Relaxed structures from a DFT study of these cases:
- an O vacancy near the interface of amorphous Al2O3 on amorphous In3GaZn2O8
- an O vacancy with 2 N in place of 2 O beside it near the interface of amorphous Al2O3 on amorphous In3GaZn2O8

They can include metastable forms and reference structures, such as a clean host or a free molecule. Learned potentials proposed many of the starting structures, and made any amorphous part.

A periodic cell (Al52Ga10In30N2O155Zn20), relaxed in r2SCAN:
269
Lattice="11 0 0 0 11 0 0 0 26.1985" pbc="T T T"
O 7.532 9.449 0.246
O 0.369 10.123 0.187
In 8.286 3.5 0.319
In 2.533 3.753 0.603
O 5.561 7.114 0.599
Zn 6.922 0.21 0.837
Zn 3.57 0.371 0.768
Ga 5.732 5.226 1.048
O 9.26 5.176 0.969
O 5.962 3.172 1.149
In 3.486 7.445 1.089
In 9.394 9.136 1.11
O 1.341 7.765 1.167
O 3.852 5.206 1.41
In 0.111 6.055 1.423
Zn 0.036 2.472 1.58
O 9.17 2.254 1.696
O 3.284 9.695 1.711
O 3.296 2.066 1.896
Zn 1.347 9.749 1.939
O 1.038 4.004 2.263
O 5.845 0.108 2.448
O 9.431 7.491 2.414
O 0.862 0.828 2.538
O 8.839 10.559 2.555
O 6.54 5.619 2.744
Zn 8.47 5.709 2.671
In 5.32 2.126 2.808
O 3.964 7.274 3.146
Ga 2.338 1.571 3.443
Zn 4.118 5.196 3.406
Ga 10.327 0.133 3.479
Zn 8.863 2.761 3.513
In 4.315 9.492 3.526
O 0.581 6.536 3.609
O 0.226 9.467 3.593
O 7.16 1.987 3.927
O 9.447 4.53 4.007
Ga 10.186 7.743 4.116
O 3.586 0.424 4.24
O 4.712 3.547 4.218
O 6.165 8.938 4.211
In 7.278 10.715 4.157
In 0.656 4.456 4.312
Zn 2.332 7.144 4.263
In 6.431 6.894 4.547
O 10.033 1.531 4.583
O 2.663 5.316 4.826
O 1.79 2.608 4.858
O 8.543 7.152 5.023
O 2.966 8.761 5.163
Zn 1.183 9.504 5.319
In 6.352 2.903 5.628
O 8.866 10.174 5.553
O 6.87 5.009 5.674
O 10.856 8.123 5.879
Zn 4.347 0.541 6.011
O 6.39 0.526 5.99
In 8.973 5.022 6.064
In 3.195 3.896 6.163
O 5.164 6.935 6.239
O 0.117 4.862 6.305
In 9.163 1.051 6.456
Zn 1.217 1.588 6.46
O 4.567 2.393 6.622
O 8.167 2.975 6.752
In 8.887 8.434 6.842
O 1.231 10.668 6.803
Zn 0.401 6.59 7.051
In 3.903 8.297 7.051
Zn 5.881 5.499 7.304
O 10.654 1.964 7.452
O 4.327 10.353 7.578
O 2.171 2.825 7.69
O 9.376 6.46 7.656
O 1.803 7.795 7.8
O 7.153 8.807 7.946
In 6.454 10.838 8.024
O 4.215 4.722 8.088
Ga 0.925 9.49 8.15
O 8.403 0.566 8.392
In 4.035 2.569 8.708
O 10.185 9.185 8.762
In 7.854 2.795 8.857
O 6.887 4.865 8.903
O 5.996 1.757 8.958
In 0.424 2.981 9.023
O 4.351 8.066 9.149
Zn 8.699 5.629 9.289
O 9.555 3.884 9.67
Zn 2.353 7.549 9.735
In 6.572 8.164 9.83
O 1.81 9.691 9.764
In 3.922 10.135 9.762
O 3.285 1.119 10.048
In 4.944 5.216 10.046
In 9.319 0.106 10.206
O 6.027 10.17 10.244
O 10.918 1.356 10.346
O 1.9 3.617 10.34
Ga 10.199 8.081 10.311
O 8.532 7.267 10.396
O 0.586 6.917 10.493
Zn 1.514 0.413 10.693
O 4.676 3.29 10.734
O 8.051 1.708 10.862
Zn 6.121 1.957 11.043
O 3.249 6.31 10.981
O 6.006 6.618 11.127
O 9.967 9.524 11.54
Ga 3.073 2.644 11.558
In 1.514 5.258 11.568
In 9.277 3.127 11.862
O 3.615 9.473 11.906
Zn 7.934 6.34 12.134
In 4.465 7.476 12.309
Zn 5.456 10.374 12.309
O 2.112 1.254 12.367
N 7.778 4.49 12.436
O 10.941 4.332 12.518
O 5.263 1.233 12.635
O 2.966 4.083 12.76
O 6.123 8.675 12.765
O 10.013 1.513 13.251
Ga 9.932 8.927 13.322
O 8.623 7.63 13.499
Ga 0.801 1.38 13.615
In 2.426 9.423 13.618
O 0.608 8.203 13.741
O 3.334 7.494 14.007
Ga 6.09 1.517 14.243
Al 0.086 4.248 14.245
Al 7.845 4.226 14.22
Zn 3.272 4.601 14.454
N 7.557 2.502 14.627
In 7.092 8.662 14.567
O 1.23 10.856 14.556
O 0.911 2.801 14.778
O 1.271 5.434 14.765
O 9.39 9.95 14.813
O 6.379 10.651 14.762
O 9.521 4.66 14.942
Al 0.787 7.102 15.123
In 9.046 1.159 15.207
O 7.211 5.596 15.313
O 3.084 9.418 15.683
O 3.994 5.763 15.837
O 10.188 7.271 15.906
Al 3.645 7.668 15.868
O 5.595 7.682 15.906
O 5.14 1.552 15.982
Al 8.893 6.026 15.955
O 2.898 3.556 16.309
Al 5.718 5.84 16.35
Al 9.716 8.993 16.314
Al 1.796 10.499 16.257
O 1.936 7.086 16.441
Al 6.124 0.12 16.455
Al 1.149 2.612 16.572
O 8.033 8.419 16.588
O 10.323 2.063 16.737
Al 2.14 5.244 16.652
O 7.84 0.327 16.907
O 2.007 1.114 16.886
O 0.257 9.713 16.948
Al 4.439 2.87 16.959
O 0.525 4.288 17.137
O 5.662 4.172 17.179
O 5.461 9.823 17.414
Al 9.716 3.56 17.491
O 8.818 5.129 17.487
Al 6.481 8.25 17.481
O 7.981 2.867 17.926
O 6.577 6.392 17.938
O 3.918 7.744 17.894
Al 7.195 4.444 18.088
O 2.563 10.23 18.223
Al 7.892 1.211 18.418
O 2.468 5.305 18.409
Al 4.066 9.398 18.382
O 4.129 2.043 18.475
Al 2.484 1.105 18.726
Al 0.802 9.607 18.683
O 1.367 2.555 18.804
Al 2.678 6.963 18.888
Al 1.062 4.37 19.095
O 6.404 0.592 19.184
O 1.297 7.995 19.191
O 6.79 8.54 19.239
O 10.129 3.485 19.277
O 10.118 9.089 19.294
O 9.294 0.882 19.444
O 10.983 5.741 19.503
O 0.763 0.201 19.576
Al 10.844 1.845 19.579
Al 7.17 6.807 19.677
O 7.442 4.763 19.859
Al 10.63 7.437 19.936
Al 5.007 1.544 19.964
Al 9.377 5.047 20.029
O 8.876 6.819 20.056
O 4.499 9.372 20.163
Al 6.343 9.98 20.31
Al 9.447 10.336 20.301
O 3.309 0.865 20.418
O 3.401 6.785 20.504
O 5.862 2.845 20.938
O 1.823 4.294 20.873
O 5.89 6.405 20.863
O 7.933 10.196 21.097
O 0.412 1.903 21.304
Al 6.074 4.656 21.294
Al 4.779 7.768 21.279
O 5.524 0.368 21.417
Al 0.922 0.189 21.489
Al 3.751 10.469 21.516
Al 2.916 5.5 21.593
O 2.038 9.819 21.566
O 9.733 4.68 21.734
O 0.104 7.432 21.653
O 10.382 10.399 21.77
O 6.131 8.774 21.968
Al 1.372 3.095 22.087
O 4.329 4.576 22.177
Al 6.41 1.705 22.261
Al 1.67 8.15 22.396
Al 0.115 5.763 22.567
O 3.602 8.276 22.577
O 8.103 2.158 22.676
Al 7.533 9.504 22.67
O 7.128 4.788 22.807
O 1.897 6.314 22.771
Al 8.689 3.888 22.913
O 2.766 2.4 22.977
O 0.667 4.067 23.311
O 3.935 10.892 23.333
O 0.988 0.421 23.457
Al 4.116 3.416 23.506
O 8.966 8.857 23.486
Al 10.435 9.973 23.463
O 7.014 10.992 23.634
O 5.554 2.378 23.677
Al 2.622 0.881 23.898
O 0.731 8.794 23.877
O 10.085 5.942 23.99
O 4.989 6.397 24.059
Al 8.351 1.249 24.231
Al 6.534 5.716 24.226
Al 4.111 7.858 24.2
Al 5.364 10.744 24.381
Al 9.271 7.369 24.484
O 9.782 0.285 24.574
O 9.265 3.464 24.55
O 7.555 7.061 24.831
O 5.359 9.039 24.814
Al 10.962 4.066 24.912
O 3.987 3.397 25.282
O 2.796 8.033 25.342
Al 0.474 0.697 25.356
O 2.3 0.76 25.581
Al 5.652 2.577 25.598
O 6.561 4.556 25.561
Al 1.005 8.439 25.643
O 7.42 1.746 25.653
O 5.149 0.743 25.831
O 0.348 2.443 25.809
Al 6.537 8.164 25.819
O 10.234 7.843 25.869
O 1.035 5.025 25.967

A periodic cell (Al52Ga10In30N2O155Zn20), relaxed in r2SCAN:
269
Lattice="11 0 0 0 11 0 0 0 26.1985" pbc="T T T"
O 0.354 10.074 0.206
O 7.539 9.45 0.258
In 8.263 3.48 0.384
In 2.544 3.701 0.649
O 5.558 7.119 0.634
Zn 6.933 0.211 0.835
Zn 3.607 0.328 0.792
O 9.229 5.152 1.007
Ga 5.729 5.223 1.053
In 3.478 7.412 1.097
In 9.399 9.111 1.1
O 5.967 3.156 1.163
O 1.331 7.719 1.171
O 3.851 5.171 1.421
In 0.075 6.032 1.41
Zn 0.042 2.405 1.622
O 9.178 2.218 1.733
O 3.284 9.645 1.727
Zn 1.353 9.727 1.938
O 3.287 2.01 1.95
O 1.06 3.915 2.303
O 5.826 0.081 2.441
O 9.398 7.469 2.399
O 0.86 0.783 2.582
O 8.826 10.535 2.563
Zn 8.451 5.681 2.713
In 5.32 2.101 2.815
O 6.518 5.567 2.763
O 3.959 7.208 3.154
Zn 4.103 5.12 3.42
Ga 10.309 0.098 3.494
Ga 2.32 1.531 3.518
O 0.186 9.414 3.547
In 4.301 9.429 3.546
Zn 8.855 2.708 3.556
O 0.525 6.466 3.589
O 7.151 1.941 3.936
O 9.427 4.481 4.018
Ga 10.151 7.698 4.101
In 7.251 10.676 4.144
Zn 2.282 7.057 4.189
O 6.151 8.882 4.221
O 3.521 0.325 4.277
O 4.676 3.47 4.26
In 0.622 4.388 4.326
O 10.059 1.486 4.636
In 6.387 6.821 4.554
O 2.62 5.246 4.81
O 1.754 2.519 4.987
O 8.502 7.086 4.995
O 2.916 8.641 5.135
Zn 1.173 9.456 5.224
O 8.815 10.143 5.561
In 6.349 2.797 5.675
O 6.847 4.899 5.69
O 10.825 8.098 5.849
Zn 4.272 0.461 6.042
O 6.297 0.471 5.95
In 8.933 4.955 6.082
In 3.156 3.834 6.169
O 0.069 4.778 6.312
O 5.184 6.841 6.268
In 9.273 0.983 6.515
Zn 1.235 1.555 6.71
O 4.518 2.322 6.672
O 8.255 2.865 6.718
O 1.273 10.618 6.695
In 8.806 8.385 6.797
Zn 0.333 6.531 7.032
In 3.781 8.104 7.001
Zn 5.944 5.442 7.387
O 4.337 10.135 7.496
O 9.359 6.47 7.619
O 1.696 7.702 7.836
O 10.709 1.511 7.944
O 2.13 2.892 7.855
O 4.127 4.751 7.936
In 6.456 10.678 7.916
O 7.086 8.659 7.988
Ga 0.858 9.439 8.012
O 8.348 0.451 8.336
O 10.091 9.239 8.634
In 4.156 2.57 8.753
O 7.041 4.735 8.8
O 6.07 1.636 8.933
In 7.924 2.774 8.852
O 4.196 7.815 9.093
Zn 8.766 5.585 9.244
In 0.552 2.996 9.294
O 9.67 3.886 9.544
O 1.679 9.721 9.64
In 3.793 10.005 9.593
In 9.793 0.278 9.848
O 3.416 1.002 9.817
In 3.832 5.614 9.781
In 6.294 7.922 9.812
Zn 1.808 7.829 9.981
Ga 9.778 8.246 10.213
O 5.85 9.986 10.27
O 0.057 6.967 10.402
O 8.25 7.211 10.376
O 0.321 1.373 10.647
O 4.595 3.604 10.556
O 1.972 4.159 10.553
O 8.232 1.602 10.738
Zn 6.315 1.036 10.762
O 5.503 6.299 10.942
Zn 2.034 0.612 11.08
O 2.663 6.665 11.237
O 9.77 9.675 11.395
Zn 5.987 4.429 11.663
In 0.834 5.547 11.692
O 3.212 10.036 11.831
Ga 3.245 3.42 11.876
Zn 8.076 6.41 12.2
In 8.984 2.743 12.275
Zn 5.144 10.092 12.318
O 5.532 0.985 12.493
O 2.422 1.95 12.529
O 10.66 3.977 12.46
N 7.675 4.594 12.503
In 4.249 6.694 12.729
O 4.223 4.604 12.911
O 5.613 8.327 12.881
Ga 9.892 9.201 13.211
O 8.545 7.879 13.325
O 10.195 1.304 13.363
Ga 0.988 1.611 13.629
O 0.555 8.487 13.604
In 2.45 9.486 13.641
O 0.908 5.737 13.809
Ga 6.227 1.397 14.124
O 3.026 7.533 14.127
Al 10.961 4.326 14.162
N 7.759 2.437 14.288
Al 7.798 4.29 14.325
O 1.464 0.084 14.539
In 6.938 8.556 14.484
O 6.419 10.567 14.747
O 0.933 3.035 14.792
Al 0.907 7.165 14.8
O 9.401 10.001 14.83
O 9.451 4.733 14.962
In 9.192 1.133 15.278
O 7.193 5.669 15.329
O 10.284 7.299 15.67
O 3.064 9.418 15.754
O 5.31 1.587 15.868
O 5.614 7.732 15.942
O 4.031 5.862 16.007
Al 8.892 6.212 16.01
Al 3.545 7.646 15.959
Al 9.818 8.946 16.21
O 1.834 6.858 16.264
Al 1.832 10.58 16.256
Al 6.176 0.11 16.428
O 2.956 3.515 16.439
Al 5.712 5.869 16.4
O 8.16 8.198 16.548
Al 1.249 2.721 16.561
O 10.393 2.127 16.722
Al 2.476 5.212 16.693
O 7.881 0.358 16.881
O 2.006 1.172 16.916
Al 4.528 2.862 16.89
O 0.296 9.751 16.91
O 5.748 4.164 17.148
O 0.589 4.347 17.129
O 5.518 9.837 17.422
Al 9.807 3.651 17.454
O 8.86 5.21 17.491
Al 6.571 8.256 17.472
O 8.052 2.913 17.848
O 3.806 7.802 17.893
O 6.577 6.411 17.97
Al 7.251 4.478 18.086
O 2.592 10.302 18.248
Al 7.946 1.266 18.393
O 4.24 1.999 18.407
Al 4.082 9.441 18.366
O 2.539 5.341 18.475
Al 2.548 1.173 18.715
Al 0.818 9.66 18.666
O 1.427 2.607 18.866
Al 2.669 6.996 18.97
Al 1.095 4.422 19.075
O 6.478 0.628 19.17
O 10.172 3.53 19.246
O 1.302 8.049 19.189
O 6.848 8.566 19.227
O 10.129 9.128 19.274
O 9.328 0.938 19.433
O 0.014 5.794 19.485
O 0.762 0.227 19.595
Al 10.889 1.894 19.585
Al 7.195 6.828 19.699
Al 5.075 1.578 19.947
O 7.476 4.787 19.859
Al 10.645 7.482 19.936
Al 9.418 5.076 20.012
O 8.9 6.845 20.08
O 4.537 9.403 20.152
Al 6.386 10.016 20.288
Al 9.485 10.387 20.285
O 3.359 0.936 20.407
O 3.401 6.832 20.568
O 1.813 4.354 20.923
O 5.904 6.432 20.877
O 5.898 2.876 20.952
O 7.969 10.23 21.085
O 0.424 1.923 21.325
Al 6.108 4.678 21.314
Al 4.802 7.808 21.305
O 5.569 0.402 21.393
Al 0.939 0.208 21.492
Al 3.793 10.54 21.488
O 0.144 7.457 21.649
O 2.087 9.862 21.576
O 9.802 4.662 21.69
Al 2.926 5.531 21.651
O 10.404 10.408 21.771
O 6.157 8.811 21.973
Al 1.374 3.123 22.104
O 4.346 4.599 22.209
Al 6.464 1.726 22.283
Al 1.698 8.176 22.407
Al 0.112 5.776 22.564
O 3.618 8.284 22.609
O 8.14 2.25 22.689
Al 7.552 9.568 22.663
O 7.162 4.842 22.829
O 1.888 6.33 22.833
O 2.763 2.417 23.006
Al 8.769 4.014 22.968
O 3.98 10.928 23.312
O 0.652 4.065 23.356
O 1.007 0.426 23.47
Al 4.125 3.421 23.522
O 8.961 8.884 23.494
Al 10.433 9.982 23.459
O 7.034 0.06 23.611
O 5.574 2.404 23.69
Al 2.647 0.874 23.902
O 9.89 5.91 23.857
O 0.735 8.809 23.885
O 4.98 6.402 24.112
Al 8.45 1.389 24.249
Al 6.532 5.732 24.25
Al 4.116 7.873 24.227
Al 5.398 10.766 24.37
Al 9.231 7.375 24.457
O 9.805 0.298 24.584
O 9.306 3.366 24.596
O 5.358 9.063 24.834
O 7.533 7.083 24.862
Al 0.023 3.89 24.967
O 3.983 3.373 25.306
Al 0.514 0.622 25.359
O 2.792 8.022 25.361
O 2.338 0.657 25.585
Al 5.661 2.568 25.602
O 6.567 4.561 25.581
Al 1.001 8.405 25.642
O 7.435 1.753 25.668
O 5.168 0.743 25.838
O 10.239 7.782 25.842
Al 6.522 8.177 25.845
O 0.419 2.348 25.861
O 1.001 4.949 26.001

A periodic cell (Al52Ga10In30N2O155Zn20), relaxed in r2SCAN:
269
Lattice="11 0 0 0 11 0 0 0 26.1985" pbc="T T T"
O 0.389 10.126 0.195
In 8.304 3.477 0.324
O 7.533 9.433 0.262
In 2.529 3.699 0.618
O 5.571 7.082 0.613
Zn 3.587 0.352 0.794
Zn 6.913 0.189 0.853
O 9.267 5.155 0.979
Ga 5.728 5.19 1.056
In 3.492 7.406 1.096
In 9.397 9.135 1.128
O 5.958 3.142 1.159
O 1.349 7.753 1.187
O 3.849 5.161 1.419
In 0.102 6.054 1.428
Zn 0.03 2.453 1.591
O 9.167 2.236 1.726
O 3.29 9.662 1.718
Zn 1.356 9.756 1.937
O 3.282 2.028 1.953
O 1.058 3.94 2.304
O 9.386 7.476 2.411
O 5.815 0.082 2.459
O 0.849 0.819 2.57
O 8.812 10.564 2.562
Zn 8.457 5.677 2.675
In 5.313 2.108 2.82
O 6.529 5.558 2.755
O 3.966 7.213 3.151
Zn 4.078 5.114 3.412
Ga 10.307 0.133 3.478
Ga 2.31 1.552 3.514
Zn 8.837 2.727 3.546
O 0.172 9.442 3.54
In 4.301 9.445 3.54
O 0.523 6.486 3.598
O 7.142 1.948 3.941
O 9.42 4.496 4.01
Ga 10.138 7.708 4.109
Zn 2.285 7.07 4.187
O 6.149 8.884 4.217
In 7.244 10.683 4.157
O 3.502 0.336 4.276
O 4.666 3.476 4.265
In 0.613 4.398 4.326
In 6.382 6.819 4.541
O 10.044 1.505 4.634
O 2.612 5.257 4.812
O 1.744 2.532 4.989
O 8.493 7.096 5.009
O 2.913 8.655 5.129
Zn 1.169 9.471 5.213
O 8.799 10.154 5.574
In 6.34 2.804 5.679
O 6.839 4.904 5.688
O 10.82 8.117 5.851
Zn 4.255 0.468 6.04
O 6.28 0.478 5.951
In 8.923 4.969 6.075
In 3.149 3.843 6.169
O 0.058 4.79 6.31
O 5.183 6.851 6.264
In 9.267 0.996 6.514
Zn 1.23 1.562 6.711
O 4.507 2.328 6.674
O 8.246 2.875 6.722
O 1.271 10.626 6.692
In 8.795 8.393 6.802
Zn 0.326 6.542 7.027
In 3.778 8.112 6.996
Zn 5.938 5.451 7.385
O 4.329 10.143 7.497
O 9.355 6.48 7.623
O 1.691 7.709 7.833
O 10.704 1.515 7.945
O 2.122 2.901 7.858
O 4.122 4.758 7.935
In 6.448 10.687 7.914
O 7.078 8.671 7.996
Ga 0.852 9.446 8.006
O 8.34 0.462 8.336
O 10.085 9.248 8.636
In 4.146 2.576 8.754
O 7.033 4.743 8.801
O 6.06 1.641 8.935
In 7.915 2.78 8.854
O 4.189 7.82 9.091
Zn 8.76 5.589 9.242
In 0.543 3 9.296
O 9.661 3.889 9.551
O 1.672 9.726 9.637
In 3.785 10.011 9.591
In 9.786 0.281 9.845
O 3.408 1.009 9.823
In 3.828 5.621 9.779
In 6.286 7.928 9.814
Zn 1.802 7.833 9.975
Ga 9.772 8.25 10.213
O 5.838 9.99 10.278
O 0.052 6.971 10.403
O 8.244 7.216 10.378
O 4.588 3.61 10.556
O 1.966 4.162 10.554
O 0.31 1.377 10.651
O 8.224 1.603 10.741
Zn 6.307 1.038 10.764
O 5.497 6.305 10.945
Zn 2.023 0.616 11.083
O 2.656 6.67 11.236
O 9.765 9.677 11.398
Zn 5.982 4.432 11.661
In 0.828 5.55 11.69
O 3.2 10.04 11.833
Ga 3.238 3.423 11.876
Zn 8.072 6.41 12.197
In 8.983 2.743 12.273
Zn 5.133 10.095 12.317
O 5.522 0.989 12.496
O 2.415 1.955 12.535
O 10.661 3.974 12.458
N 7.671 4.593 12.5
In 4.239 6.695 12.729
O 4.218 4.606 12.913
O 5.599 8.331 12.888
Ga 9.887 9.201 13.212
O 8.54 7.878 13.327
O 10.191 1.309 13.371
Ga 0.984 1.613 13.637
O 0.549 8.486 13.608
In 2.443 9.486 13.643
O 0.908 5.734 13.809
Ga 6.224 1.398 14.123
O 3.017 7.531 14.131
Al 10.957 4.325 14.159
N 7.754 2.437 14.292
Al 7.794 4.29 14.321
O 1.457 0.083 14.544
In 6.931 8.554 14.483
O 6.418 10.566 14.746
O 0.921 3.035 14.806
Al 0.908 7.162 14.8
O 9.4 10.001 14.833
O 9.447 4.738 14.95
In 9.187 1.134 15.284
O 7.188 5.665 15.33
O 10.283 7.294 15.672
O 3.058 9.415 15.757
O 5.304 1.584 15.869
O 5.612 7.729 15.946
O 4.03 5.857 16.01
Al 8.892 6.203 16.006
Al 3.542 7.643 15.96
Al 9.815 8.94 16.208
O 1.831 6.851 16.267
Al 1.823 10.575 16.259
Al 6.172 0.107 16.425
O 2.947 3.509 16.448
Al 5.711 5.864 16.404
O 8.158 8.197 16.549
Al 1.237 2.717 16.574
O 10.383 2.123 16.74
Al 2.477 5.208 16.696
O 7.874 0.357 16.887
O 1.994 1.165 16.924
Al 4.523 2.856 16.892
O 0.289 9.744 16.919
O 5.744 4.158 17.156
O 0.578 4.339 17.154
O 5.517 9.835 17.424
Al 9.8 3.644 17.482
O 8.854 5.2 17.485
Al 6.572 8.254 17.472
O 8.046 2.904 17.87
O 3.805 7.801 17.891
O 6.579 6.406 17.973
Al 7.251 4.473 18.091
O 2.587 10.293 18.254
Al 7.942 1.254 18.404
O 4.233 1.982 18.404
Al 4.083 9.438 18.369
O 2.536 5.339 18.477
Al 2.537 1.16 18.721
Al 0.814 9.652 18.674
O 1.42 2.599 18.874
Al 2.67 6.994 18.966
Al 1.097 4.417 19.084
O 6.479 0.611 19.189
O 1.298 8.037 19.193
O 6.854 8.562 19.227
O 10.159 3.524 19.28
O 10.131 9.121 19.295
O 9.324 0.927 19.448
O 0.011 5.78 19.52
O 0.762 0.222 19.605
Al 10.885 1.887 19.597
Al 7.2 6.825 19.699
Al 5.066 1.555 19.938
O 7.481 4.778 19.866
Al 10.648 7.475 19.954
Al 9.417 5.072 20.057
O 8.9 6.842 20.1
O 4.541 9.394 20.156
Al 6.391 9.999 20.303
Al 9.487 10.379 20.304
O 3.362 0.916 20.409
O 3.414 6.828 20.557
O 5.894 2.863 20.929
O 1.826 4.344 20.913
O 5.907 6.421 20.869
O 7.973 10.214 21.106
O 0.422 1.921 21.335
Al 6.099 4.671 21.299
Al 4.807 7.797 21.3
O 5.564 0.383 21.412
Al 0.939 0.206 21.504
Al 3.789 10.518 21.503
Al 2.943 5.521 21.633
O 2.082 9.856 21.583
O 0.156 7.447 21.665
O 9.765 4.689 21.76
O 10.408 10.405 21.788
O 6.171 8.782 21.964
Al 1.393 3.115 22.101
O 4.355 4.581 22.189
Al 6.426 1.729 22.257
Al 1.712 8.173 22.417
Al 0.163 5.776 22.587
O 3.637 8.296 22.606
O 8.121 2.15 22.698
Al 7.572 9.504 22.668
O 7.152 4.787 22.814
O 1.938 6.339 22.82
Al 8.713 3.881 22.924
O 2.786 2.403 22.982
O 0.707 4.082 23.341
O 3.97 10.911 23.334
O 1.01 0.429 23.483
Al 4.133 3.417 23.516
O 8.994 8.849 23.496
Al 10.46 9.972 23.477
O 5.576 2.384 23.682
O 7.035 10.965 23.655
Al 2.649 0.887 23.912
O 0.761 8.805 23.895
O 10.141 5.96 24.017
O 5.01 6.384 24.077
Al 8.348 1.209 24.238
Al 6.555 5.699 24.242
Al 4.124 7.839 24.221
Al 5.382 10.722 24.391
Al 9.291 7.367 24.5
O 9.797 0.279 24.587
O 9.285 3.497 24.567
O 7.577 7.044 24.848
O 5.367 9.021 24.836
Al 10.976 4.09 24.928
O 3.995 3.376 25.294
Al 0.496 0.7 25.359
O 2.807 8.011 25.361
O 2.327 0.77 25.599
Al 5.665 2.561 25.603
O 6.57 4.532 25.573
O 7.435 1.732 25.66
Al 1.02 8.435 25.66
O 5.165 0.726 25.84
O 0.363 2.445 25.825
Al 6.546 8.14 25.836
O 10.246 7.847 25.891
O 1.051 5.015 26.01
